Relaxed crystal structures

Ba4Ga6As12Te (I-43m), relaxed in r2SCAN+rVV10:
{"group": "I-43m", "cell": {"a": 10.433}, "sites": [["Ba", "8c", 0.1775, 0.1775, 0.1775], ["Ga", "12d", 0.25, 0.5, 0], ["As", "24g", 0.4134, 0.4134, 0.159], ["Te", "2a", 0, 0, 0]]}

Rb3Ga5As14 (P23), relaxed in r2SCAN+rVV10:
{"group": "P23", "cell": {"a": 10.322}, "sites": [["Rb", "6h", 0.2502, 0.5, 0], ["Ga", "6g", 0.2474, 0, 0.5], ["Ga", "4e", 0.1714, 0.1714, 0.1714], ["As", "4e", 0.3149, 0.3149, 0.3149], ["As", "12j", 0.9752, 0.2966, 0.1197], ["As", "12j", 0.2085, 0.52, 0.3813]]}

ZnGa6SnAs8 (F-43m), relaxed in r2SCAN+rVV10:
{"group": "F-43m", "cell": {"a": 11.393}, "sites": [["Zn", "4a", 0, 0, 0], ["Sn", "4b", 0.5, 0.5, 0.5], ["Ga", "24g", 0.0086, 0.25, 0.25], ["As", "16e", 0.1226, 0.1226, 0.1226], ["As", "16e", 0.6317, 0.6317, 0.6317]]}

LiGa3As2Te2 (F-43m), relaxed in r2SCAN+rVV10:
{"group": "F-43m", "cell": {"a": 11.767}, "sites": [["Li", "4a", 0, 0, 0], ["Li", "4b", 0.5, 0.5, 0.5], ["Ga", "24g", 0.0226, 0.25, 0.25], ["As", "16e", 0.1211, 0.1211, 0.1211], ["Te", "16e", 0.6258, 0.6258, 0.6258]]}

Ga3Ge2As3 (I213), relaxed in r2SCAN+rVV10:
{"group": "I2_13", "cell": {"a": 11.326}, "sites": [["Ge", "8a", 0.0038, 0.0038, 0.0038], ["Ge", "8a", 0.1291, 0.1291, 0.1291], ["Ga", "12b", 0.2467, 0, 0.25], ["Ga", "12b", 0.7502, 0, 0.25], ["As", "24c", 0.1241, 0.8754, 0.8742]]}

ZnGa2GeAs4 (I-42m), relaxed in r2SCAN:
{"group": "I-42m", "cell": {"a": 5.671, "c": 11.262}, "sites": [["Zn", "2a", 0, 0, 0], ["Ge", "2b", 0, 0, 0.5], ["Ga", "4d", 0, 0.5, 0.25], ["As", "8i", 0.2506, 0.2506, 0.1243]]}

ZnGa2SnAs4 (I-42m), relaxed in r2SCAN:
{"group": "I-42m", "cell": {"a": 5.761, "c": 11.569}, "sites": [["Zn", "2a", 0, 0, 0], ["Sn", "2b", 0, 0, 0.5], ["Ga", "4d", 0, 0.5, 0.25], ["As", "8i", 0.2378, 0.2378, 0.1295]]}

CdGa2GeAs4 (I-42m), relaxed in r2SCAN:
{"group": "I-42m", "cell": {"a": 5.809, "c": 11.364}, "sites": [["Cd", "2a", 0, 0, 0], ["Ge", "2b", 0, 0, 0.5], ["Ga", "4d", 0, 0.5, 0.25], ["As", "8i", 0.2631, 0.2631, 0.1291]]}

ZnGa2GeAs4 (P-42c), relaxed in r2SCAN+rVV10:
{"group": "P-42c", "cell": {"a": 5.636, "c": 11.27}, "sites": [["Zn", "2e", 0, 0, 0], ["Ga", "2f", 0.5, 0.5, 0], ["Ga", "2b", 0.5, 0, 0.25], ["Ge", "2d", 0, 0.5, 0.25], ["As", "8n", 0.2458, 0.2488, 0.1232]]}
